Relaxed structures from a DFT study of these cases:
- MoCl5 adsorbed on a full inhibitor layer of butanethiol (bound by BuSH + OH* → C4H9S* + H2O; 3.0 per nm²) on hydroxylated monoclinic ZrO2(-111), with 4.5 bridging OH per nm²
- the reaction O-H* + MoCl5 → O-MoCl4* + HCl at a full inhibitor layer of butanethiol (bound by BuSH + OH* → C4H9S* + H2O; 3.0 per nm²) on hydroxylated monoclinic ZrO2(-111), with 4.5 bridging OH per nm²
- the reaction [C4H9S]* + MoCl5 → Cl* + [C4H9S]MoCl4 at a full inhibitor layer of butanethiol (bound by BuSH + OH* → C4H9S* + H2O; 3.0 per nm²) on hydroxylated monoclinic ZrO2(-111), with 4.5 bridging OH per nm²
- MoCl5 adsorbed on a full inhibitor layer of butanethiol (bound by BuSH + OH* → C4H9S* + H2O; 3.0 per nm²), less one molecule per cell, on hydroxylated monoclinic ZrO2(-111), with 4.5 bridging OH per nm²
- the reaction MoCl5 → MoCl4* + Cl* at a full inhibitor layer of butanethiol (bound by BuSH + OH* → C4H9S* + H2O; 3.0 per nm²), less one molecule per cell, on hydroxylated monoclinic ZrO2(-111), with 4.5 bridging OH per nm²
- the reaction O-H* + MoCl5 → O-MoCl4* + HCl at a full inhibitor layer of butanethiol (bound by BuSH + OH* → C4H9S* + H2O; 3.0 per nm²), less one molecule per cell, on hydroxylated monoclinic ZrO2(-111), with 4.5 bridging OH per nm²
- the reaction [C4H9S]* + MoCl5 → Cl* + [C4H9S]MoCl4 at a full inhibitor layer of butanethiol (bound by BuSH + OH* → C4H9S* + H2O; 3.0 per nm²), less one molecule per cell, on hydroxylated monoclinic ZrO2(-111), with 4.5 bridging OH per nm²

They can include metastable forms and reference structures, such as a clean host or a free molecule. Learned potentials proposed many of the starting structures, and made any amorphous part.

A slab (C12H36O75S3Zr36), relaxed in r2SCAN+rVV10 with the first 45 atoms held:
162
Lattice="11.9703 0 0 -4.9808 11.1149 0 0 0 27.5" pbc="T T F"
H 0.136 2.003 6.001
H 6.455 5.707 6.001
H 0.808 9.414 6
H 7.439 2.711 6.131
H 1.79 6.416 6.131
H -3.862 10.115 6.135
O -0.314 2.757 6.399
O 6.005 6.461 6.4
O 0.357 10.167 6.4
O 7.946 3.331 6.665
O 2.297 7.037 6.664
O -3.355 10.739 6.665
O 10.665 0.424 7.316
O 5.014 4.129 7.315
O -0.636 7.834 7.316
O 4.149 0.677 7.63
O 8.146 0.699 7.563
Zr 9.684 2.355 7.648
O -1.501 4.382 7.631
O 2.496 4.404 7.561
Zr 4.033 6.059 7.648
O -3.155 8.109 7.562
O 4.819 8.087 7.63
Zr -1.617 9.764 7.647
Zr 3.741 2.632 8.046
Zr -1.91 6.337 8.046
Zr 4.411 10.042 8.046
Zr 6.226 0.108 8.101
Zr 0.575 3.813 8.1
Zr 6.894 7.518 8.101
O 1.751 2.014 8.175
O 8.07 5.719 8.178
O 2.42 9.424 8.178
Zr 0.501 0.4 8.405
Zr 6.821 4.106 8.405
Zr 1.17 7.811 8.405
O 5.89 2.14 8.743
O 0.24 5.845 8.743
O 6.559 9.55 8.743
O -0.659 2.231 9.026
O 5.661 5.936 9.027
O 0.01 9.641 9.027
O 8.57 3.07 9.241
O 2.919 6.775 9.241
O -2.731 10.48 9.241
O 3.803 3.014 9.991
O -1.862 6.71 9.984
O 4.461 10.412 9.995
O 6.685 0.188 10.327
O 1.027 3.885 10.306
O 7.348 7.6 10.307
O 0.244 0.313 10.546
O 6.566 4.015 10.539
O 0.914 7.729 10.539
Zr -0.091 5.732 10.843
Zr 6.222 9.438 10.848
Zr 5.555 2.032 10.858
O 4.25 0.472 11.046
O 4.914 7.871 11.045
O -1.402 4.169 11.06
Zr 6.052 6.028 11.129
Zr -0.272 2.326 11.167
Zr 0.394 9.743 11.172
Zr 8.625 3.541 11.265
Zr 2.96 7.247 11.276
Zr -2.681 10.967 11.266
O 9.732 1.719 11.409
O 4.103 5.437 11.43
O -1.565 9.15 11.405
Zr 8.423 0.146 11.6
Zr 2.775 3.87 11.58
Zr -2.874 7.575 11.575
O 1.803 1.874 11.887
O 8.112 5.562 11.884
O 2.455 9.258 11.91
O 7.298 1.991 12.117
O 1.642 5.691 12.066
O -4 9.405 12.095
O -1.085 6.673 12.417
O 4.574 2.943 12.46
O 5.213 10.305 12.456
O 6.137 6.542 13.138
O -0.229 2.742 13.173
O 0.453 10.203 13.189
O -2.336 11.066 13.445
O 8.943 3.65 13.452
O 3.265 7.316 13.475
O 8.081 0.021 13.705
O 2.48 3.775 13.677
O -3.213 7.445 13.672
Zr 1.507 1.771 14.046
Zr 7.871 5.475 14.044
Zr 2.172 9.171 14.07
O 0.262 0.168 14.338
Zr 7.733 2.053 14.329
Zr -3.539 9.476 14.319
Zr 4.566 3.316 14.413
O 6.576 3.903 14.406
Zr 2.052 5.724 14.391
Zr -1.078 6.974 14.369
Zr 5.246 10.662 14.404
O 0.072 5.15 14.534
O 0.948 7.558 14.52
Zr 5.08 7.28 14.647
O 5.783 1.508 14.739
O 6.487 8.885 14.725
O 9.817 1.523 14.753
Zr -1.302 3.568 14.76
O -1.485 8.957 14.755
Zr -0.639 11.017 14.772
O 4.149 5.358 14.967
O 3.318 1.798 15.109
O -2.337 5.481 15.135
O 3.988 9.097 15.129
O 0.454 2.699 15.707
O 6.713 6.355 15.723
O 1.075 10.072 15.739
H 1.029 3.352 16.161
H 6.466 5.639 16.318
H 0.878 9.412 16.415
S 8.779 2.854 16.652
S -2.546 10.297 16.66
H 11.633 0.546 16.774
S 2.093 5.283 16.936
H -0.329 5.484 16.96
H 1.887 1.422 17.343
H -0.379 8.009 17.339
H 8.319 5.102 17.361
H 6.883 4.057 17.517
H 4.519 10.383 17.485
H 1.379 7.967 17.574
H 6.833 9.296 17.563
C 1.594 0.434 17.701
C 7.966 4.121 17.685
C 0.443 5.387 17.732
C 0.078 0.312 17.761
C 0.415 7.91 18.096
H 0.27 4.434 18.238
C 6.537 10.089 18.258
H -0.292 1.114 18.414
C 5.022 10.104 18.417
H 0.36 10.023 18.622
H 2.019 0.302 18.7
C 0.319 6.531 18.731
H 4.635 9.126 18.71
H 7.945 1.773 19.099
C 0.286 9.045 19.102
C 8.268 3.892 19.162
H -0.647 6.436 19.243
H 7.008 9.845 19.218
H 4.712 10.831 19.173
H 9.355 3.861 19.297
H 1.095 6.429 19.497
H 6.554 2.692 19.638
H -0.678 9.003 19.613
C 7.644 2.62 19.721
H 7.907 4.758 19.73
H 1.074 8.982 19.857
C 8.039 2.365 21.168
H 9.121 2.24 21.259
H 7.567 1.463 21.559
H 7.749 3.199 21.812

A slab (C12H36O75S3Zr36), relaxed in r2SCAN+rVV10 with the first 45 atoms held:
162
Lattice="11.9703 0 0 -4.9808 11.1149 0 0 0 27.5" pbc="T T F"
H 0.136 2.003 6.001
H 6.455 5.707 6.001
H 0.808 9.414 6
H 7.439 2.711 6.131
H 1.79 6.416 6.131
H -3.862 10.115 6.135
O -0.314 2.757 6.399
O 6.005 6.461 6.4
O 0.357 10.167 6.4
O 7.946 3.331 6.665
O 2.297 7.037 6.664
O -3.355 10.739 6.665
O 10.665 0.424 7.316
O 5.014 4.129 7.315
O -0.636 7.834 7.316
O 4.149 0.677 7.63
O 8.146 0.699 7.563
Zr 9.684 2.355 7.648
O -1.501 4.382 7.631
O 2.496 4.404 7.561
Zr 4.033 6.059 7.648
O -3.155 8.109 7.562
O 4.819 8.087 7.63
Zr -1.617 9.764 7.647
Zr 3.741 2.632 8.046
Zr -1.91 6.337 8.046
Zr 4.411 10.042 8.046
Zr 6.226 0.108 8.101
Zr 0.575 3.813 8.1
Zr 6.894 7.518 8.101
O 1.751 2.014 8.175
O 8.07 5.719 8.178
O 2.42 9.424 8.178
Zr 0.501 0.4 8.405
Zr 6.821 4.106 8.405
Zr 1.17 7.811 8.405
O 5.89 2.14 8.743
O 0.24 5.845 8.743
O 6.559 9.55 8.743
O -0.659 2.231 9.026
O 5.661 5.936 9.027
O 0.01 9.641 9.027
O 8.57 3.07 9.241
O 2.919 6.775 9.241
O -2.731 10.48 9.241
O 3.798 3.003 9.989
O -1.854 6.71 9.989
O 4.463 10.417 9.986
O 6.682 0.195 10.318
O 1.033 3.897 10.32
O 7.351 7.596 10.313
O 0.24 0.312 10.543
O 6.565 4.017 10.544
O 0.912 7.722 10.543
Zr 5.56 2.027 10.842
Zr -0.093 5.737 10.847
Zr 6.229 9.437 10.843
O 4.247 0.461 11.038
O -1.401 4.168 11.04
O 4.915 7.873 11.033
Zr -0.277 2.33 11.171
Zr 6.043 6.037 11.168
Zr 0.39 9.743 11.171
Zr 8.622 3.553 11.267
Zr 2.971 7.259 11.265
Zr -2.683 10.955 11.267
O 9.735 1.729 11.414
O 4.086 5.432 11.414
O -1.559 9.133 11.418
Zr 8.423 0.156 11.581
Zr 2.774 3.858 11.581
Zr -2.879 7.564 11.583
O 1.793 1.856 11.881
O 8.113 5.568 11.887
O 2.449 9.274 11.888
O 7.298 2.002 12.115
O 1.65 5.702 12.109
O -4.002 9.4 12.089
O 4.561 2.907 12.438
O -1.095 6.613 12.444
O 5.212 10.316 12.431
O -0.221 2.781 13.185
O 6.115 6.509 13.173
O 0.443 10.221 13.192
O 8.956 3.662 13.45
O 3.317 7.366 13.444
O -2.34 11.05 13.449
O 8.076 0.045 13.671
O 2.428 3.738 13.667
O -3.209 7.455 13.681
Zr 1.521 1.76 14.034
Zr 7.84 5.487 14.042
Zr 2.185 9.188 14.044
O 0.261 0.159 14.332
Zr 7.759 2.067 14.313
Zr 2.103 5.762 14.303
O 0.944 7.581 14.332
Zr -3.56 9.46 14.332
Zr 4.59 3.262 14.376
O 6.598 3.874 14.402
Zr -1.057 6.99 14.389
Zr 5.249 10.687 14.372
O 9.8 1.537 14.749
O 4.16 5.228 14.731
O 6.459 8.88 14.735
O 5.823 1.477 14.805
Zr -1.291 3.6 14.779
O 0.17 5.202 14.805
Zr 5.015 7.316 14.759
O -1.472 8.962 14.786
Zr -0.642 10.985 14.778
O 3.325 1.765 15.108
O -2.321 5.482 15.102
O 3.974 9.205 15.125
O 0.427 2.622 15.704
O 6.683 6.321 15.737
O 1.066 10.022 15.75
H 6.362 5.623 16.317
H 1.562 10.611 16.327
H 0.89 3.053 16.428
S 8.921 2.914 16.704
S 3.22 6.571 16.661
S -2.679 10.236 16.688
H 0.391 0.576 16.936
H 8.066 5.14 17.06
H 2.573 8.82 17.209
H 2.379 1.994 17.512
C 1.171 0.222 17.613
C 8.416 4.345 17.715
C 2.628 7.89 17.774
H -1.541 5.067 17.853
H 5.418 7.847 17.896
H 1.617 7.631 18.094
H 4.884 9.505 18.101
C 1.855 1.407 18.276
H -0.002 2.502 18.379
H 7.594 4.036 18.368
H 8.845 6.917 18.432
H -4.285 10.708 18.37
C 9.578 4.901 18.527
C 4.96 8.538 18.612
H 1.865 4.184 18.714
H 2.631 1.053 18.963
C 0.854 2.283 19.03
C 3.56 8.047 18.971
C -2.759 6.222 19.197
H -0.764 7.058 19.246
H 9.909 4.168 19.271
C 1.465 3.582 19.538
H 3.635 7.091 19.501
H 6.875 8.955 19.558
H 3.1 8.756 19.67
C 5.862 8.657 19.834
H 0.444 1.712 19.87
H 8.376 6.059 19.888
C -1.588 6.853 19.935
H 0.728 4.193 20.063
H 2.29 3.386 20.227
H 5.934 7.699 20.355
H -1.871 7.799 20.4
H 5.474 9.391 20.544
H -1.211 6.192 20.719

A slab (C12Cl5H36MoO75S3Zr36, net moment 1 μB), relaxed in r2SCAN+rVV10 with the first 45 atoms held:
168
Lattice="11.9703 0 0 -4.9808 11.1149 0 0 0 30" pbc="T T F"
H 0.136 2.003 6.001
H 6.455 5.707 6.001
H 0.808 9.414 6
H 7.439 2.711 6.131
H 1.79 6.416 6.131
H -3.862 10.115 6.135
O -0.314 2.757 6.399
O 6.005 6.461 6.4
O 0.357 10.167 6.4
O 7.946 3.331 6.665
O 2.297 7.037 6.664
O -3.355 10.739 6.665
O 10.665 0.424 7.316
O 5.014 4.129 7.315
O -0.636 7.834 7.316
O 4.149 0.677 7.63
O 8.146 0.699 7.563
Zr 9.684 2.355 7.648
O -1.501 4.382 7.631
O 2.496 4.404 7.561
Zr 4.033 6.059 7.648
O -3.155 8.109 7.562
O 4.819 8.087 7.63
Zr -1.617 9.764 7.648
Zr 3.741 2.632 8.046
Zr -1.91 6.337 8.046
Zr 4.411 10.042 8.046
Zr 6.226 0.108 8.101
Zr 0.575 3.813 8.1
Zr 6.894 7.518 8.101
O 1.751 2.014 8.175
O 8.07 5.719 8.178
O 2.42 9.424 8.178
Zr 0.501 0.4 8.405
Zr 6.821 4.106 8.405
Zr 1.17 7.811 8.405
O 5.89 2.14 8.743
O 0.24 5.845 8.743
O 6.559 9.55 8.743
O -0.659 2.231 9.026
O 5.661 5.936 9.027
O 0.01 9.641 9.027
O 8.57 3.07 9.241
O 2.919 6.775 9.241
O -2.731 10.48 9.241
O 3.795 3.002 9.999
O -1.843 6.724 9.981
O 4.476 10.455 9.977
O 6.679 0.21 10.326
O 1.054 3.887 10.32
O 7.343 7.597 10.308
O 0.251 0.325 10.548
O 6.566 4.015 10.537
O 0.911 7.728 10.554
Zr -0.078 5.734 10.841
Zr 5.55 2.044 10.858
Zr 6.204 9.454 10.876
O 4.242 0.466 11.036
O -1.394 4.171 10.979
O 4.897 7.882 10.999
Zr 6.037 6.039 11.148
Zr -0.254 2.329 11.158
Zr 8.642 3.579 11.23
Zr 0.385 9.775 11.195
Zr 2.963 7.266 11.257
Zr -2.678 10.955 11.279
O 4.078 5.437 11.401
O -1.548 9.131 11.444
O 9.76 1.756 11.467
Zr 8.464 0.142 11.577
Zr 2.8 3.845 11.613
Zr -2.885 7.56 11.556
O 1.815 1.852 11.912
O 8.113 5.571 11.854
O 2.426 9.317 11.877
O 7.325 2.003 12.106
O 1.65 5.679 12.111
O -4 9.393 12.07
O -1.122 6.566 12.437
O 4.587 2.92 12.475
O 5.182 10.303 12.452
O -0.146 2.915 13.149
O 6.124 6.536 13.13
O 0.432 10.308 13.264
O 9.013 3.721 13.421
O 3.284 7.401 13.388
O -2.349 11.01 13.467
O 8.111 0.097 13.7
O 2.439 3.724 13.743
O -3.225 7.448 13.652
Zr 7.822 5.512 14.012
Zr 2.182 9.202 14.02
O 0.22 0.211 14.137
Zr 1.602 1.734 14.058
Zr 7.883 2.109 14.168
O 6.596 3.813 14.207
O 0.894 7.59 14.243
Zr 2.066 5.813 14.278
Zr -3.649 9.48 14.268
Zr -1.096 6.972 14.371
Zr 4.571 3.433 14.456
Zr 5.229 10.75 14.53
O 4.129 5.341 14.579
O 6.429 8.889 14.618
Zr -1.196 3.626 14.696
Zr 4.996 7.362 14.704
O 9.764 1.718 14.836
O 0.168 5.218 14.812
O -1.57 8.913 14.834
O 3.586 1.684 14.971
Zr -0.729 10.793 14.973
O -2.333 5.469 15.098
O 3.949 9.184 15.054
O 6.526 1.625 15.696
O 0.392 2.532 15.701
O 6.651 6.287 15.667
O 1.094 9.951 15.691
H 0.034 1.807 16.242
H 6.327 5.618 16.294
S 3.178 6.624 16.578
H 1.407 10.087 16.593
S -2.773 10.324 16.637
Cl 5.136 3.823 17.038
Cl 5.726 10.844 16.97
S 8.715 3.326 17.138
H 8.235 5.675 17.192
H 2.997 8.881 17.28
Mo 6.783 1.97 17.492
H 0.688 0.808 17.622
H 1.488 7.996 17.603
H 2.383 1.34 17.718
C 2.577 7.952 17.669
C 1.704 0.496 17.833
Cl 4.821 0.558 17.762
H -1.276 5.231 17.764
C 8.563 4.959 17.944
H -2.278 7.471 18.02
Cl 7.965 0.209 18.269
C -2.063 5.386 18.513
H 7.799 4.875 18.719
H 5.014 6.992 18.69
H 4.922 8.74 18.807
C -2.085 6.86 18.911
H 0.073 7.031 18.941
C 3.043 7.743 19.105
C -3.235 11.038 19.24
C 4.559 7.81 19.259
H -3.94 10.201 19.3
H -1.803 4.758 19.371
H 2.668 6.787 19.484
H -2.239 10.636 19.451
Cl 6.471 2.795 19.646
H -2.926 7.047 19.588
C -0.782 7.295 19.567
H -0.757 8.373 19.732
H 2.581 8.529 19.716
H 0.401 1.4 20.034
H 2.1 1.807 20.211
C 1.384 0.981 20.277
H -0.641 6.801 20.531
C 5.001 7.729 20.713
H 6.089 7.777 20.8
H 4.672 6.794 21.174
H 4.584 8.553 21.297
C 1.371 0.416 21.691
H -4.342 10.724 21.78
H 2.349 0.008 21.957
H 1.116 1.18 22.426

A slab (C12Cl5H36MoO75S3Zr36, net moment 1 μB), relaxed in r2SCAN+rVV10 with the first 45 atoms held:
168
Lattice="11.9703 0 0 -4.9808 11.1149 0 0 0 30" pbc="T T F"
H 0.136 2.003 6.001
H 6.455 5.707 6.001
H 0.808 9.414 6
H 7.439 2.711 6.131
H 1.79 6.416 6.131
H -3.862 10.115 6.135
O -0.314 2.757 6.399
O 6.005 6.461 6.4
O 0.357 10.167 6.4
O 7.946 3.331 6.665
O 2.297 7.037 6.664
O -3.355 10.739 6.665
O 10.665 0.424 7.316
O 5.014 4.129 7.315
O -0.636 7.834 7.316
O 4.149 0.677 7.63
O 8.146 0.699 7.563
Zr 9.684 2.355 7.648
O -1.501 4.382 7.631
O 2.496 4.404 7.561
Zr 4.033 6.059 7.648
O -3.155 8.109 7.562
O 4.819 8.087 7.63
Zr -1.617 9.764 7.648
Zr 3.741 2.632 8.046
Zr -1.91 6.337 8.046
Zr 4.411 10.042 8.046
Zr 6.226 0.108 8.101
Zr 0.575 3.813 8.1
Zr 6.894 7.518 8.101
O 1.751 2.014 8.175
O 8.07 5.719 8.178
O 2.42 9.424 8.178
Zr 0.501 0.4 8.405
Zr 6.821 4.106 8.405
Zr 1.17 7.811 8.405
O 5.89 2.14 8.743
O 0.24 5.845 8.743
O 6.559 9.55 8.743
O -0.659 2.231 9.026
O 5.661 5.936 9.027
O 0.01 9.641 9.027
O 8.57 3.07 9.241
O 2.919 6.775 9.241
O -2.731 10.48 9.241
O 3.795 3.007 9.998
O -1.847 6.715 9.982
O 4.473 10.445 9.98
O 6.681 0.204 10.324
O 1.051 3.891 10.323
O 7.342 7.596 10.314
O 0.252 0.326 10.549
O 6.564 4.014 10.537
O 0.914 7.727 10.55
Zr -0.078 5.732 10.84
Zr 5.55 2.045 10.863
Zr 6.203 9.456 10.881
O 4.242 0.469 11.031
O -1.394 4.171 11.001
O 4.903 7.877 11.019
Zr -0.257 2.334 11.174
Zr 8.636 3.571 11.235
Zr 6.039 6.036 11.155
Zr 0.391 9.765 11.171
Zr 2.966 7.264 11.262
Zr -2.68 10.957 11.266
O 4.076 5.439 11.405
O -1.554 9.134 11.431
O 9.756 1.751 11.46
Zr 8.465 0.141 11.581
Zr 2.799 3.848 11.613
Zr -2.887 7.558 11.56
O 1.817 1.859 11.906
O 8.105 5.561 11.863
O 2.434 9.308 11.886
O 7.323 1.997 12.111
O 1.648 5.687 12.118
O -4.003 9.392 12.08
O -1.11 6.59 12.427
O 4.588 2.933 12.475
O 5.191 10.307 12.459
O -0.148 2.879 13.168
O 6.1 6.485 13.157
O 0.439 10.289 13.216
O 9.009 3.71 13.431
O 3.283 7.399 13.404
O -2.366 11.016 13.437
O -3.25 7.432 13.643
O 8.105 0.088 13.703
O 2.441 3.73 13.748
Zr 1.579 1.747 14.048
Zr 7.81 5.489 14.028
Zr 2.187 9.209 14.03
O 0.237 0.195 14.164
Zr 7.926 2.092 14.196
O 6.595 3.734 14.268
Zr 2.063 5.825 14.297
O 0.897 7.615 14.298
Zr -3.66 9.466 14.272
Zr -1.095 6.971 14.36
Zr 4.558 3.452 14.463
Zr 5.24 10.739 14.547
O 4.109 5.35 14.641
O 6.433 8.863 14.631
Zr -1.216 3.637 14.747
Zr 4.99 7.347 14.738
O 9.814 1.691 14.792
O 0.165 5.219 14.79
O -1.6 8.906 14.794
Zr -0.768 10.78 14.843
O 3.643 1.669 14.962
O -2.326 5.489 15.055
O 3.952 9.183 15.064
O 0.424 2.557 15.697
O 6.663 6.259 15.687
O 1.066 10.102 15.658
O 6.977 1.56 16.005
H 0.065 1.859 16.272
H 6.388 5.603 16.35
S 3.139 6.678 16.607
H 1.305 10.209 16.587
S -2.636 10.363 16.661
Cl 5.199 3.704 17.019
Cl 5.788 10.844 16.968
S 9.048 3.39 17.097
H 8.622 5.753 17.23
H -0.772 5.122 17.326
H 2.96 8.96 17.286
H -1.511 7.465 17.41
H 1.397 8.114 17.423
H 0.852 0.923 17.51
H 2.553 1.46 17.535
C 2.469 8.042 17.621
C 1.871 0.637 17.747
Mo 7.013 2.003 17.74
C 9.108 5.033 17.889
Cl 5.181 0.595 18.22
C -1.415 5.437 18.157
C -1.261 6.944 18.348
H -0.209 7.16 18.554
Cl 8.312 0.478 18.784
H 8.534 4.964 18.811
H 4.728 7.013 18.927
H 2.281 3.107 19.034
H -1.048 4.902 19.038
C 2.745 7.824 19.103
H 4.674 8.763 19.063
C 1.893 0.24 19.215
H -3.19 7.428 19.234
H 2.293 6.881 19.431
C 4.229 7.838 19.448
H -3.754 10.498 19.354
C -2.126 7.52 19.462
H -2.083 11.039 19.506
H -1.914 8.579 19.608
H 2.238 8.63 19.649
Cl 6.816 3.303 19.652
H 0.403 1.663 19.838
C 2.324 2.636 20.018
C 1.434 1.399 20.103
H 3.37 2.383 20.212
H -1.936 7.001 20.406
H 2.02 3.385 20.751
C 4.475 7.721 20.945
H 1.402 1.044 21.137
H 5.541 7.732 21.175
H 4.059 6.791 21.339
H 4.009 8.549 21.485

A slab (C12H36O75S3Zr36), relaxed in r2SCAN+rVV10 with the first 45 atoms held:
162
Lattice="11.9703 0 0 -4.9808 11.1149 0 0 0 27.5" pbc="T T F"
H 0.136 2.003 6.001
H 6.455 5.707 6.001
H 0.808 9.414 6
H 7.439 2.711 6.131
H 1.79 6.416 6.131
H -3.862 10.115 6.135
O -0.314 2.757 6.399
O 6.005 6.461 6.4
O 0.357 10.167 6.4
O 7.946 3.331 6.665
O 2.297 7.037 6.664
O -3.355 10.739 6.665
O 10.665 0.424 7.316
O 5.014 4.129 7.315
O -0.636 7.834 7.316
O 4.149 0.677 7.63
O 8.146 0.699 7.563
Zr 9.684 2.355 7.648
O -1.501 4.382 7.631
O 2.496 4.404 7.561
Zr 4.033 6.059 7.648
O -3.155 8.109 7.562
O 4.819 8.087 7.63
Zr -1.617 9.764 7.647
Zr 3.741 2.632 8.046
Zr -1.91 6.337 8.046
Zr 4.411 10.042 8.046
Zr 6.226 0.108 8.101
Zr 0.575 3.813 8.1
Zr 6.894 7.518 8.101
O 1.751 2.014 8.175
O 8.07 5.719 8.178
O 2.42 9.424 8.178
Zr 0.501 0.4 8.405
Zr 6.821 4.106 8.405
Zr 1.17 7.811 8.405
O 5.89 2.14 8.743
O 0.24 5.845 8.743
O 6.559 9.55 8.743
O -0.659 2.231 9.026
O 5.661 5.936 9.027
O 0.01 9.641 9.027
O 8.57 3.07 9.241
O 2.919 6.775 9.241
O -2.731 10.48 9.241
O 3.803 3.014 9.991
O -1.86 6.72 9.979
O 4.465 10.418 9.991
O 6.685 0.193 10.327
O 1.028 3.881 10.307
O 7.349 7.601 10.307
O 0.247 0.316 10.547
O 6.565 4.016 10.54
O 0.911 7.73 10.542
Zr -0.093 5.733 10.842
Zr 6.225 9.439 10.846
Zr 5.557 2.032 10.856
O 4.248 0.47 11.035
O -1.404 4.164 11.042
O 4.914 7.873 11.031
Zr 6.047 6.033 11.137
Zr -0.273 2.329 11.17
Zr 0.395 9.745 11.18
Zr 8.624 3.547 11.264
Zr 2.961 7.251 11.268
Zr -2.678 10.967 11.267
O 9.734 1.724 11.412
O 4.104 5.434 11.431
O -1.558 9.146 11.422
Zr 8.425 0.153 11.592
Zr 2.775 3.865 11.578
Zr -2.875 7.572 11.572
O 1.804 1.873 11.891
O 8.103 5.567 11.883
O 2.462 9.265 11.896
O 7.298 1.998 12.122
O 1.65 5.687 12.052
O -3.997 9.408 12.094
O -1.129 6.612 12.414
O 5.218 10.309 12.449
O 4.571 2.928 12.463
O -0.218 2.763 13.183
O 6.128 6.552 13.152
O 0.465 10.25 13.194
O 8.952 3.656 13.448
O 3.318 7.325 13.459
O -2.326 11.079 13.451
O 8.088 0.036 13.691
O 2.478 3.778 13.687
O -3.215 7.453 13.676
Zr 1.519 1.776 14.045
Zr 7.868 5.484 14.037
Zr 2.191 9.17 14.047
O 0.914 7.576 14.194
O 0.271 0.175 14.328
Zr 7.744 2.063 14.323
Zr 2.068 5.762 14.342
Zr -3.538 9.478 14.316
Zr 4.576 3.317 14.41
O 6.583 3.905 14.383
Zr -1.076 6.988 14.359
Zr 5.253 10.678 14.394
O 0.101 5.173 14.633
Zr 5.072 7.288 14.677
O 6.489 8.889 14.736
O -1.475 8.97 14.729
O 5.803 1.521 14.806
O 9.806 1.532 14.762
Zr -1.303 3.59 14.766
Zr -0.627 11.016 14.779
O 4.149 5.327 14.965
O 3.323 1.796 15.124
O -2.339 5.479 15.12
O 3.993 9.135 15.121
O 0.443 2.675 15.731
O 6.703 6.341 15.733
O 1.075 9.99 15.717
H 0.954 3.28 16.285
H 6.436 5.612 16.302
H 1.504 10.209 16.548
H 0.254 7.749 16.618
S 8.839 2.911 16.681
S -2.545 10.248 16.669
H 11.557 0.162 16.779
S 2.15 6.265 16.837
H 8.304 5.215 17.112
H -0.232 6.082 17.064
H 1.695 1.326 17.329
C 0.481 6.89 17.266
H 4.64 9.643 17.514
C 1.509 0.321 17.708
C 8.198 4.293 17.685
H 7.06 9.007 17.739
C 0.013 0.044 17.784
H 7.137 4.116 17.89
H 11.52 0.838 18.382
H 0.643 9.434 18.436
C 6.636 9.799 18.365
C 5.13 9.604 18.492
H 1.951 0.25 18.705
C 0.362 7.334 18.718
H 2.144 8.535 18.677
H -1.928 4.522 18.753
H -0.702 7.475 18.949
H 4.887 8.634 18.934
C 8.973 4.437 18.987
C 1.107 8.629 19.02
H 4.681 10.382 19.117
H 8.648 6.554 19.159
H 7.108 9.696 19.35
H 0.728 6.533 19.371
H 8.863 3.53 19.591
C 8.533 5.661 19.784
H 7.463 5.584 20.011
C 1.075 8.989 20.498
H 1.591 9.931 20.695
H -1.579 5.928 20.867
H 0.046 9.09 20.854
C 9.323 5.828 21.075
H 1.556 8.213 21.099
H -2.964 6.713 21.629
H 9.194 4.961 21.728
